Relaxed structures from a DFT study of interstitial H in amorphous In-Ga-Zn oxide (In:Ga:Zn = 10:1:1)

They can include metastable forms and reference structures, such as a clean host or a free molecule. Learned potentials proposed many of the starting structures, and made any amorphous part.

A periodic cell (Ga6HIn60O105Zn6, charge +1), relaxed in HSE06:
178
Lattice="13.2396 0 0 0 13.2396 0 0 0 13.2396" pbc="T T T"
O 9.737 10.313 0.026
In 11.844 10.695 0.001
O 5.002 7.792 0.419
In 6.274 9.643 0.385
Zn 9.105 12.162 0.408
O 1.032 3.437 0.521
In 8.485 3.582 0.471
O 9.406 1.696 0.593
In 0.848 7.912 0.566
In 2.095 11.396 0.594
O 7.004 11.773 0.621
O 11.448 12.593 0.698
O 8.024 5.819 0.874
O 5.707 1.008 0.964
O 3.475 2.754 0.963
In 6.04 6.013 1.065
O 2.529 6.657 1.109
O 1.687 0.317 1.168
In 11.136 5.57 1.27
In 9.492 8.536 1.33
O 3.926 12.153 1.315
O 6.515 3.73 1.384
O 2.295 9.428 1.479
O 0.25 11.079 1.559
O 12.048 1.74 1.732
In 3.211 4.729 1.692
O 7.553 8.778 1.732
In 3.772 0.996 2.024
In 13.029 13.099 2.122
O 9.64 4.026 2.244
O 5.158 9.863 2.243
In 7.047 -0.001 2.324
In 0.149 3.279 2.348
In 3.793 8.078 2.329
O 9.033 12.604 2.414
O 0.021 7.849 2.544
In 9.949 1.864 2.583
O 10.243 6.923 2.65
O 10.657 9.733 2.558
O 4.785 5.878 2.744
Ga 4.426 11.359 2.941
O 12.243 4.835 3.017
Ga 6.516 3.055 3.117
O 7.831 1.773 3.203
O 1.82 4.696 3.232
In 1.003 9.759 3.169
In 8.798 5.548 3.411
Zn 6.643 8.948 3.429
O 4.877 2.35 3.452
In 9.464 10.984 3.612
O 5.502 12.68 3.672
H 2.084 1.206 3.817
O 1.003 2.14 3.846
In 11.537 8.259 3.787
O 2.875 0.544 3.861
O 2.911 10.877 3.922
In 0.916 6.505 3.959
O 2.277 8.134 4.042
O 7.644 7.118 4.115
O 0.126 12.774 4.149
O 4.962 8.174 4.199
O 7.022 4.397 4.33
O 10.827 1.559 4.386
O 7.787 10.124 4.5
In 5.686 6.234 4.704
O 12.839 9.8 4.663
In 4.684 1.153 5.088
In 1.774 3.651 5.131
O 12.313 6.745 5.076
In 12.776 1.304 5.235
In 11.656 4.763 5.217
In 1.941 12.308 5.215
O 9.607 4.828 5.252
O 10.369 11.728 5.291
In 3.515 9.266 5.366
O 10.34 8.739 5.484
In 9.795 0.424 5.74
O 1.487 5.599 5.825
O 12.985 3.352 5.868
In 8.391 8.081 5.863
O 7.818 13.126 5.913
In 8.045 3.663 6.081
O 4.444 5.162 6.059
In 7.085 11.26 6.137
O 3.156 2.526 6.174
O 5.188 10.346 6.266
In 11.521 10.35 6.266
O 3.717 13.111 6.35
O 6.164 2.278 6.416
O 6.508 7.16 6.49
O 2.413 10.707 6.614
O 0.918 0.318 6.661
O 9.093 2.094 6.949
Zn 11.575 7.443 6.853
O 11.55 0.629 6.963
In 2.961 6.238 7.044
O 3.72 8.082 7.115
O 7.723 9.619 7.241
In 4.723 3.505 7.294
O 11.567 5.508 7.493
O 12.633 9.029 7.485
In 7.337 0.905 7.744
O 9.565 7.417 7.653
In 5.671 8.769 7.675
In 4.21 11.594 7.714
In 2.52 1.065 7.819
O 7.839 4.681 7.936
Zn 1.235 9.876 7.862
Zn 6.528 6.086 8.082
O 6.345 12.266 8.068
Ga 12.906 13.17 8.126
O 10.542 10.708 8.357
In 10.614 1.929 8.539
In 13.126 4.738 8.575
In 9.695 5.515 8.561
O 0.153 11.41 8.709
O 3.535 2.599 8.835
O 12.643 2.781 8.81
O 1.881 5.548 8.767
In 9.025 9.141 8.798
O 5.093 4.916 8.884
O 6.95 7.812 9.086
O 3.639 13.004 9.12
O 8.934 0.529 9.205
O 4.884 10.132 9.209
O 1.006 0.658 9.318
O 6.517 1.991 9.371
O 2.113 9.171 9.423
In 12.112 9.689 9.513
O 11.682 0.379 9.584
O 9.905 3.589 9.578
O 12.91 7.795 10.012
In 6.392 11.333 10.017
In 10.196 12.155 10.007
In 4.623 1.205 10.236
In 6.562 3.911 10.187
In 3.141 4.207 10.172
O 8.353 10.741 10.181
In 1.655 7.345 10.251
Ga 13.2 1.902 10.401
O 10.337 8.8 10.442
O 12.528 5.088 10.598
O 10.067 6.04 10.568
In 0.66 12.204 10.688
In 6.179 7.509 10.93
O 4.208 7.583 10.919
In 8.02 1.083 11.037
O 1.501 2.992 11.035
Ga 10.874 4.209 11.049
In 3.438 9.706 10.96
O 4.749 3.223 11.146
O 12.006 11.194 11.092
O 6.261 13.131 11.08
O 7.04 5.635 11.184
O 2.312 5.66 11.464
O 11.803 2.63 11.574
In 11.65 7.325 11.562
Zn 9.032 9.605 11.66
O 2.149 11.248 11.777
O 0.234 0.65 11.907
O 9.543 13.113 11.853
O 7.374 2.825 11.98
O 5.2 10.572 11.959
O 3.786 0.8 12.142
In 0.57 4.614 12.17
In 8.733 6.316 12.179
O 2.186 8.22 12.157
O 7.582 8.363 12.156
Ga 3.522 6.845 12.621
In 1.922 1.688 12.795
O 10.126 4.55 12.755
O 12.569 8.87 12.806
In 11.256 1.127 12.884
In 5.257 12.592 12.884
In 5.283 2.872 13.116
O 4.483 5.165 13.186
O 12.783 6.113 13.222
O 10.275 7.271 13.162

A periodic cell (Ga6HIn60O105Zn6, charge +1), relaxed in r2SCAN:
178
Lattice="13.2396 0 0 0 13.2396 0 0 0 13.2396" pbc="T T T"
O 9.682 10.318 0.041
In 11.804 10.674 0.045
O 4.947 7.888 0.386
Zn 9.098 12.197 0.397
O 1.028 3.421 0.518
In 8.467 3.619 0.486
In 6.216 9.717 0.453
O 9.404 1.73 0.569
In 0.835 7.938 0.553
In 2.136 11.411 0.618
O 7.048 11.738 0.676
O 11.406 12.604 0.689
O 8.052 5.824 0.846
O 5.994 1.064 0.88
O 3.483 2.792 1.03
In 6.075 6.141 1.069
O 2.509 6.701 1.066
O 1.608 0.343 1.169
In 11.127 5.595 1.256
In 9.388 8.514 1.328
O 3.929 12.205 1.322
O 6.484 3.798 1.438
O 2.269 9.418 1.456
O 0.239 11.078 1.543
O 12.038 1.765 1.745
In 3.237 4.808 1.656
O 7.406 8.586 1.72
In 12.967 13.087 2.098
In 7.071 0.021 2.345
O 9.662 4.031 2.251
O 5.103 9.982 2.337
In 0.159 3.291 2.371
In 3.781 8.145 2.359
O 9.104 12.709 2.41
In 3.061 1.358 2.462
O 13.235 7.87 2.535
O 10.65 9.738 2.482
In 9.922 1.84 2.581
O 4.773 5.983 2.723
O 10.206 6.934 2.65
O 12.278 4.889 3.003
Ga 4.347 11.577 3.049
Ga 6.439 3.053 3.131
O 1.852 4.749 3.214
In 0.993 9.762 3.187
O 7.802 1.808 3.305
In 8.772 5.529 3.417
Zn 6.565 9.015 3.425
O 1.376 2.103 3.609
O 4.813 2.335 3.573
In 9.498 11.027 3.553
In 11.513 8.274 3.762
O 3.414 13.186 3.846
O 5.888 12.418 3.927
In 0.867 6.483 3.963
O 2.837 10.733 3.951
O 7.623 7.112 4.107
O 2.257 8.069 4.078
O 0.201 12.799 4.108
O 6.978 4.407 4.338
O 4.955 8.195 4.264
O 10.858 1.58 4.377
O 7.852 10.07 4.432
In 5.684 6.236 4.695
O 12.807 9.821 4.677
In 4.971 0.913 5.074
In 1.905 3.635 5.054
O 12.269 6.746 5.072
In 12.823 1.243 5.197
In 11.645 4.731 5.191
O 10.392 11.785 5.229
In 2.027 12.325 5.208
O 9.59 4.816 5.267
In 3.482 9.248 5.397
O 10.326 8.763 5.46
O 13.058 3.278 5.575
In 9.787 0.463 5.728
In 8.373 8.112 5.814
O 1.424 5.541 5.875
In 6.996 11.293 5.932
O 4.399 5.124 5.988
O 7.817 13.142 5.96
In 8.011 3.637 6.075
O 3.118 2.499 6.233
O 5.144 10.355 6.28
In 11.46 10.381 6.264
O 6.205 2.249 6.428
O 3.783 13.149 6.447
O 6.483 7.162 6.508
O 0.938 0.272 6.653
O 2.419 10.713 6.671
Zn 11.521 7.437 6.814
O 11.571 0.626 6.948
O 9.114 2.107 6.963
In 2.962 6.204 7.022
O 3.688 8.091 7.242
O 7.712 9.685 7.162
In 4.713 3.467 7.261
O 11.563 5.467 7.439
O 12.575 9.021 7.479
O 9.565 7.426 7.62
In 5.729 8.815 7.663
Zn 1.06 9.935 7.706
In 7.35 0.875 7.803
In 2.533 1.075 7.837
In 4.215 11.611 7.787
O 7.796 4.673 7.951
Zn 6.508 6.102 8.102
O 6.316 12.263 8.122
Ga 12.907 13.167 8.116
O 10.513 10.739 8.325
In 10.622 1.943 8.532
In 9.675 5.508 8.52
H 2.933 8.752 8.527
In 13.15 4.776 8.551
O 0.143 11.395 8.729
O 12.669 2.803 8.757
O 1.901 5.58 8.792
In 8.972 9.159 8.77
O 3.572 2.589 8.872
O 5.055 4.934 8.851
O 7.008 7.867 9.086
O 8.945 0.558 9.242
O 2.242 9.052 9.191
O 3.588 12.975 9.223
O 0.996 0.661 9.313
O 4.859 10.098 9.255
O 6.524 2 9.394
In 12.051 9.72 9.519
O 11.694 0.395 9.588
O 9.906 3.603 9.572
O 12.955 7.872 9.998
In 10.172 12.177 10.02
In 6.369 11.361 10.083
In 6.572 3.937 10.18
In 3.187 4.222 10.189
O 8.348 10.761 10.182
In 4.638 1.212 10.26
In 1.647 7.274 10.267
Ga 13.21 1.927 10.371
O 10.311 8.803 10.424
O 10.088 6.061 10.528
O 12.546 5.155 10.569
In 0.626 12.225 10.715
O 4.194 7.586 10.865
In 6.18 7.578 10.931
O 1.507 3.005 11.006
Ga 10.877 4.249 11.029
In 3.473 9.719 11.025
In 8.023 1.129 11.097
O 7.05 5.697 11.115
O 11.961 11.217 11.108
O 6.268 13.165 11.144
O 4.778 3.251 11.194
O 2.319 5.651 11.508
In 11.66 7.333 11.536
O 11.847 2.694 11.558
Zn 9.021 9.625 11.655
O 2.124 11.223 11.764
O 0.216 0.68 11.915
O 9.555 13.136 11.872
O 7.413 2.916 11.968
O 5.207 10.622 11.974
In 8.742 6.338 12.142
O 2.175 8.27 12.086
O 3.797 0.861 12.172
In 0.544 4.593 12.169
O 7.595 8.381 12.175
Ga 3.53 6.869 12.613
O 10.141 4.575 12.74
O 12.581 8.891 12.749
In 1.945 1.702 12.772
In 11.266 1.166 12.868
In 5.259 12.683 12.992
In 5.298 2.822 13.177
O 4.526 5.245 13.175
O 12.787 6.135 13.201
O 10.28 7.303 13.153

A periodic cell (Ga6HIn60O105Zn6, charge +1), relaxed in HSE06:
178
Lattice="13.2396 0 0 0 13.2396 0 0 0 13.2396" pbc="T T T"
O 9.714 10.304 0.036
In 11.819 10.694 0.005
O 4.949 7.895 0.435
Zn 9.083 12.161 0.382
O 0.987 3.382 0.486
In 8.449 3.617 0.48
In 6.2 9.72 0.469
O 9.398 1.738 0.593
In 0.838 7.94 0.566
In 2.12 11.398 0.6
O 7.028 11.732 0.641
O 11.444 12.613 0.659
O 8.016 5.806 0.789
O 5.958 1.043 0.866
O 3.474 2.833 1.064
In 6.066 6.139 1.077
O 2.515 6.713 1.077
O 1.631 0.356 1.176
In 11.114 5.587 1.243
In 9.397 8.51 1.326
O 3.922 12.135 1.268
O 6.472 3.778 1.439
O 2.254 9.421 1.463
O 0.245 11.094 1.539
In 3.262 4.842 1.692
O 7.429 8.635 1.728
O 12.03 1.76 1.756
In 12.986 13.102 2.08
In 7.078 0.023 2.298
In 0.154 3.292 2.345
O 9.61 4.033 2.25
O 5.104 9.982 2.35
In 3.782 8.175 2.364
O 9.08 12.658 2.384
In 3.05 1.403 2.486
O 0.008 7.878 2.549
O 10.601 9.716 2.527
In 9.915 1.872 2.591
O 10.205 6.916 2.641
O 4.8 5.974 2.742
O 12.231 4.845 2.962
Ga 4.338 11.588 3.014
Ga 6.449 3.055 3.142
O 1.831 4.78 3.203
In 0.99 9.779 3.19
O 7.795 1.79 3.28
In 8.791 5.524 3.449
Zn 6.573 9.031 3.436
O 1.381 2.143 3.591
O 4.832 2.331 3.608
In 9.465 11.024 3.565
In 11.51 8.263 3.755
O 3.43 13.194 3.812
O 5.893 12.428 3.856
In 0.904 6.526 3.971
O 2.836 10.754 3.95
O 7.643 7.096 4.137
O 2.27 8.111 4.077
O 0.226 12.836 4.088
O 4.957 8.194 4.262
O 10.832 1.505 4.365
O 6.998 4.397 4.356
O 7.848 10.066 4.48
In 5.7 6.249 4.712
O 12.782 9.827 4.654
In 5.063 0.853 5.03
In 1.852 3.655 5.045
O 12.29 6.737 5.045
In 12.796 1.232 5.198
In 11.661 4.745 5.156
In 2.051 12.362 5.193
O 9.62 4.774 5.255
O 10.333 11.747 5.27
In 3.503 9.276 5.391
O 13.025 3.269 5.53
O 10.34 8.709 5.48
In 9.773 0.441 5.748
O 1.45 5.572 5.844
In 8.375 8.105 5.843
O 4.438 5.156 6.029
In 7.045 11.271 6.01
O 7.789 13.144 5.963
In 8.028 3.636 6.088
O 3.008 2.607 6.324
In 11.446 10.35 6.253
O 5.167 10.369 6.292
O 6.196 2.246 6.442
O 3.807 13.206 6.418
O 6.482 7.184 6.519
O 0.942 0.276 6.64
O 2.441 10.745 6.66
Zn 11.54 7.432 6.811
O 11.571 0.624 6.937
O 9.108 2.087 6.968
In 2.962 6.205 7.019
O 3.676 8.096 7.223
O 7.723 9.667 7.195
In 4.698 3.462 7.253
O 11.591 5.487 7.451
O 12.589 9.04 7.475
O 9.562 7.427 7.649
In 5.711 8.816 7.671
Zn 1.085 9.968 7.713
In 7.34 0.888 7.813
In 2.524 1.103 7.828
In 4.229 11.65 7.761
O 7.848 4.703 7.905
Zn 6.528 6.09 8.102
O 6.333 12.263 8.126
Ga 12.911 13.172 8.107
O 10.509 10.728 8.339
In 10.621 1.938 8.54
In 9.702 5.516 8.533
H 2.929 8.735 8.523
In 13.14 4.769 8.585
O 0.145 11.401 8.729
O 12.669 2.8 8.759
O 1.888 5.588 8.782
In 8.979 9.152 8.79
O 3.593 2.583 8.894
O 5.08 4.902 8.859
O 6.977 7.877 9.086
O 8.935 0.559 9.247
O 2.25 9.028 9.193
O 4.844 10.126 9.239
O 3.593 13.003 9.181
O 0.99 0.667 9.297
O 6.524 1.994 9.418
In 12.048 9.718 9.508
O 11.679 0.378 9.561
O 9.947 3.619 9.551
O 12.952 7.882 10.028
In 10.167 12.18 10.016
In 6.365 11.345 10.079
In 6.532 3.917 10.221
In 3.181 4.205 10.187
O 8.339 10.752 10.188
In 4.626 1.209 10.263
In 1.635 7.275 10.273
Ga 13.211 1.927 10.375
O 10.319 8.805 10.429
O 10.117 6.056 10.545
O 12.563 5.123 10.593
In 0.63 12.228 10.697
O 4.222 7.613 10.911
In 6.198 7.555 10.929
O 1.502 3.014 11.007
Ga 10.89 4.236 11.04
In 3.478 9.713 11.023
In 7.995 1.107 11.09
O 7.089 5.69 11.052
O 11.972 11.214 11.089
O 6.242 13.146 11.129
O 4.76 3.251 11.228
O 11.804 2.639 11.536
O 2.336 5.656 11.487
In 11.659 7.351 11.56
Zn 9.014 9.612 11.661
O 2.115 11.211 11.748
O 0.243 0.67 11.891
O 9.53 13.13 11.867
O 7.414 2.891 11.971
O 5.208 10.601 11.967
In 8.75 6.327 12.127
O 2.173 8.26 12.087
O 3.786 0.87 12.169
In 0.581 4.618 12.18
O 7.604 8.349 12.17
Ga 3.535 6.885 12.628
O 10.143 4.558 12.749
In 1.933 1.69 12.767
O 12.575 8.892 12.787
In 11.23 1.172 12.885
In 5.241 12.67 12.973
In 5.274 2.804 13.201
O 4.52 5.271 13.19
O 12.791 6.138 13.202
O 10.271 7.29 13.158

A periodic cell (Ga6HIn60O105Zn6, charge +1), relaxed in r2SCAN:
178
Lattice="13.2396 0 0 0 13.2396 0 0 0 13.2396" pbc="T T T"
O 9.775 10.297 0.032
O 4.978 7.828 0.354
In 6.23 9.688 0.445
Zn 9.114 12.139 0.421
O 1.004 3.421 0.502
In 8.425 3.558 0.478
In 0.81 7.906 0.549
O 9.36 1.658 0.558
O 11.442 12.563 0.629
In 2.17 11.408 0.67
O 7.077 11.716 0.651
O 6.017 1.015 0.864
O 8.016 5.808 0.938
O 3.444 2.747 1.026
In 6.008 6.006 1.002
O 2.474 6.688 1.097
O 1.589 0.326 1.151
In 11.09 5.551 1.261
In 9.453 8.543 1.339
O 6.426 3.743 1.376
O 2.311 9.387 1.431
O 3.941 12.254 1.365
In 3.188 4.77 1.634
O 0.255 11.04 1.552
O 12.015 1.742 1.714
O 7.499 8.738 1.761
In 12.959 13.073 2.06
O 9.644 4.001 2.23
In 3.816 8.099 2.334
O 5.101 9.969 2.315
In 7.08 13.213 2.344
In 0.133 3.276 2.359
In 3.046 1.304 2.454
O 9.117 12.644 2.453
In 9.896 1.816 2.562
O 13.195 7.913 2.581
O 10.663 9.746 2.577
O 4.75 5.94 2.704
O 10.196 6.921 2.657
O 12.272 4.896 2.995
Ga 6.406 3.023 3.094
In 1.082 9.69 3.143
Ga 4.361 11.561 3.068
O 1.821 4.689 3.194
O 7.783 1.793 3.27
In 8.714 5.532 3.358
Zn 6.581 9.022 3.441
O 4.786 2.304 3.537
O 1.316 2.041 3.594
In 9.495 11.001 3.685
In 11.447 8.237 3.8
In 0.85 6.437 3.937
O 2.845 10.711 3.948
O 5.867 12.425 3.917
O 3.369 13.169 3.88
O 7.625 7.128 4.126
O 2.23 8.044 4.082
O 0.12 12.717 4.09
O 4.947 8.177 4.227
O 10.841 1.56 4.337
O 6.951 4.395 4.284
H 12.748 11.107 4.397
O 7.839 10.051 4.537
In 5.676 6.231 4.691
O 12.891 10.163 4.678
In 1.892 3.592 5.044
In 4.93 0.915 5.076
In 12.814 1.261 5.121
O 12.266 6.762 5.076
In 11.613 4.735 5.187
O 9.559 4.816 5.217
In 2.01 12.3 5.237
O 10.492 11.776 5.309
In 3.488 9.222 5.402
O 13.035 3.292 5.505
O 10.383 8.835 5.523
In 9.787 0.461 5.712
O 1.422 5.51 5.822
In 8.381 8.133 5.843
In 7.991 3.633 6.035
O 4.403 5.122 6.004
O 7.837 13.1 5.96
In 6.994 11.261 6.071
O 3.158 2.471 6.182
O 5.139 10.316 6.301
O 6.194 2.24 6.399
O 6.472 7.153 6.508
In 11.501 10.447 6.548
O 3.793 13.125 6.474
O 0.95 0.389 6.57
O 2.422 10.713 6.657
O 11.556 0.752 6.895
O 9.081 2.105 6.94
Zn 11.504 7.395 6.852
In 2.92 6.205 6.996
O 3.645 8.07 7.2
In 4.711 3.459 7.262
O 7.677 9.628 7.256
O 11.534 5.411 7.438
O 12.624 8.861 7.487
O 9.544 7.386 7.625
In 5.655 8.749 7.702
In 7.337 0.878 7.78
In 2.534 1.058 7.814
Zn 1.142 9.879 7.771
In 4.18 11.563 7.8
O 7.766 4.646 7.925
O 12.986 11.358 7.999
Ga 12.857 13.19 8.001
Zn 6.473 6.068 8.081
O 6.307 12.249 8.112
O 10.427 10.592 8.443
In 10.605 1.939 8.51
In 9.638 5.466 8.515
In 13.114 4.799 8.621
O 12.697 2.785 8.757
O 1.871 5.593 8.775
O 3.528 2.582 8.854
O 5.046 4.907 8.87
In 8.918 9.05 8.861
O 6.963 7.784 9.132
O 8.925 0.516 9.217
O 3.563 12.953 9.237
O 0.96 0.51 9.267
O 4.852 10.083 9.261
O 6.491 1.996 9.364
O 11.665 0.37 9.53
O 1.868 9.413 9.511
In 12.111 9.561 9.511
O 9.854 3.563 9.555
O 12.889 7.649 9.966
In 10.176 12.128 9.969
In 6.36 11.331 10.081
In 4.63 1.202 10.239
In 6.551 3.924 10.203
In 3.159 4.237 10.172
In 1.682 7.41 10.197
O 8.321 10.713 10.23
Ga 13.173 1.88 10.355
O 9.976 6.007 10.542
O 10.327 8.748 10.487
O 12.439 5.073 10.624
In 0.732 12.224 10.73
O 4.125 7.594 10.823
O 1.477 2.985 10.986
Ga 10.792 4.18 11.042
In 6.112 7.553 10.98
In 3.407 9.761 10.979
O 12.153 11.155 10.963
In 8.03 1.07 11.08
O 6.254 13.145 11.124
O 4.746 3.238 11.176
O 6.928 5.651 11.287
O 11.755 2.604 11.51
O 2.259 5.682 11.454
In 11.618 7.235 11.547
Zn 9.018 9.597 11.688
O 2.201 11.319 11.843
O 9.576 13.061 11.842
O 0.231 0.674 11.887
O 7.413 2.858 11.937
O 5.186 10.602 11.985
O 2.161 8.262 12.133
O 3.827 0.886 12.187
In 0.543 4.605 12.152
In 8.683 6.32 12.193
O 7.577 8.357 12.185
Ga 3.466 6.867 12.593
O 10.082 4.529 12.75
O 12.56 8.836 12.723
In 11.222 1.126 12.846
In 1.936 1.706 12.762
In 5.267 12.639 12.984
In 5.239 2.707 13.141
O 4.409 5.213 13.137
O 12.765 6.104 13.236
O 10.256 7.246 13.18
In 11.885 10.663 13.196

A periodic cell (Ga6HIn60O105Zn6, charge +1), relaxed in HSE06:
178
Lattice="13.2396 0 0 0 13.2396 0 0 0 13.2396" pbc="T T T"
O 9.789 10.281 0.026
O 4.969 7.838 0.416
Zn 9.088 12.102 0.401
O 0.966 3.395 0.477
In 8.404 3.56 0.467
In 6.208 9.684 0.453
O 9.351 1.669 0.583
In 0.813 7.91 0.569
In 2.154 11.399 0.648
O 7.053 11.705 0.618
O 11.481 12.572 0.592
O 5.996 0.998 0.839
O 7.983 5.78 0.862
In 6.002 6.016 1.025
O 3.432 2.785 1.066
O 2.477 6.7 1.118
O 1.608 0.346 1.165
In 11.067 5.535 1.245
In 9.446 8.535 1.334
O 3.931 12.192 1.312
O 6.413 3.725 1.383
O 2.292 9.394 1.442
O 0.261 11.061 1.548
O 12.003 1.738 1.721
In 3.212 4.805 1.677
O 7.503 8.755 1.755
In 12.971 13.089 2.042
O 9.588 4.003 2.227
In 0.12 3.281 2.333
In 3.814 8.13 2.344
O 5.105 9.971 2.325
In 7.089 13.216 2.295
O 9.092 12.591 2.424
In 3.017 1.358 2.493
In 9.888 1.852 2.572
O 10.183 6.897 2.643
O 13.206 7.929 2.61
O 10.627 9.712 2.604
O 4.771 5.928 2.73
O 12.211 4.846 2.961
Ga 4.35 11.572 3.03
Ga 6.413 3.026 3.107
O 7.774 1.775 3.248
O 1.792 4.723 3.189
In 1.078 9.718 3.15
In 8.732 5.513 3.403
Zn 6.589 9.04 3.444
O 1.304 2.085 3.589
O 4.801 2.301 3.575
In 9.486 10.997 3.686
In 11.432 8.201 3.785
O 5.869 12.439 3.843
O 2.85 10.732 3.95
O 3.38 13.179 3.851
In 0.892 6.485 3.956
O 7.65 7.108 4.149
O 2.247 8.088 4.081
O 0.135 12.752 4.072
O 4.955 8.178 4.222
O 10.82 1.494 4.325
O 6.971 4.382 4.307
H 12.783 11.158 4.413
O 7.85 10.046 4.561
In 5.691 6.245 4.71
O 12.906 10.213 4.682
In 5.02 0.852 5.031
In 1.837 3.62 5.045
O 12.282 6.745 5.05
In 12.796 1.257 5.124
In 11.626 4.743 5.163
O 9.586 4.771 5.217
In 2.035 12.33 5.229
O 10.432 11.743 5.347
In 3.514 9.252 5.395
O 13.006 3.287 5.494
O 10.41 8.792 5.53
In 9.774 0.444 5.728
O 1.448 5.547 5.808
In 8.394 8.127 5.857
O 4.439 5.152 6.04
O 7.811 13.103 5.96
In 8.001 3.628 6.057
In 7.049 11.242 6.122
O 3.05 2.568 6.266
O 5.17 10.336 6.301
O 6.181 2.235 6.412
O 3.819 13.181 6.446
O 6.483 7.173 6.512
In 11.508 10.431 6.545
O 0.955 0.39 6.559
O 2.452 10.745 6.654
Zn 11.523 7.391 6.846
O 11.554 0.753 6.885
O 9.072 2.083 6.947
In 2.931 6.208 7.006
In 4.69 3.452 7.249
O 3.662 8.07 7.161
O 7.699 9.615 7.268
O 11.562 5.425 7.448
O 12.625 8.862 7.504
O 9.545 7.386 7.642
In 5.65 8.759 7.694
In 7.326 0.885 7.789
In 2.527 1.08 7.805
Zn 1.163 9.908 7.78
In 4.206 11.603 7.771
O 7.812 4.672 7.894
O 12.981 11.355 7.957
Ga 12.856 13.182 7.991
Zn 6.49 6.059 8.074
O 6.328 12.247 8.119
In 10.61 1.925 8.518
In 9.668 5.473 8.524
O 10.428 10.587 8.453
In 13.112 4.775 8.638
O 12.709 2.768 8.761
O 1.861 5.592 8.768
O 3.544 2.573 8.877
O 5.062 4.879 8.868
In 8.923 9.045 8.869
O 6.942 7.802 9.117
O 8.91 0.521 9.223
O 4.847 10.107 9.239
O 3.574 12.981 9.195
O 0.95 0.494 9.26
O 6.487 1.985 9.386
O 11.645 0.335 9.502
O 9.91 3.579 9.525
O 1.908 9.356 9.492
In 12.089 9.551 9.507
O 12.882 7.669 10.019
In 10.152 12.132 9.958
In 6.353 11.317 10.08
In 4.616 1.202 10.245
In 6.516 3.902 10.226
In 3.156 4.221 10.17
In 1.662 7.399 10.218
O 8.309 10.705 10.227
Ga 13.186 1.886 10.364
O 10.318 8.743 10.489
O 12.468 5.039 10.635
O 10.011 5.998 10.554
In 0.721 12.237 10.737
O 4.153 7.622 10.88
O 1.479 2.994 10.993
Ga 10.813 4.169 11.045
In 6.13 7.537 10.959
In 3.409 9.75 10.964
O 12.175 11.135 10.953
In 7.998 1.053 11.074
O 6.229 13.128 11.113
O 4.734 3.241 11.21
O 6.97 5.652 11.196
O 2.282 5.682 11.441
O 11.718 2.551 11.486
In 11.614 7.253 11.581
Zn 9.002 9.583 11.69
O 2.182 11.3 11.824
O 9.546 13.056 11.837
O 0.258 0.679 11.876
O 7.423 2.844 11.93
O 5.178 10.585 11.974
O 2.148 8.246 12.141
O 3.813 0.898 12.188
In 0.576 4.632 12.162
In 8.686 6.305 12.167
O 7.57 8.333 12.179
Ga 3.474 6.885 12.615
In 1.929 1.706 12.769
O 10.091 4.508 12.753
O 12.541 8.832 12.784
In 11.179 1.134 12.861
In 5.249 12.626 12.966
In 5.21 2.696 13.169
O 4.408 5.242 13.163
O 12.761 6.105 13.238
O 10.235 7.234 13.183
In 11.888 10.674 13.174
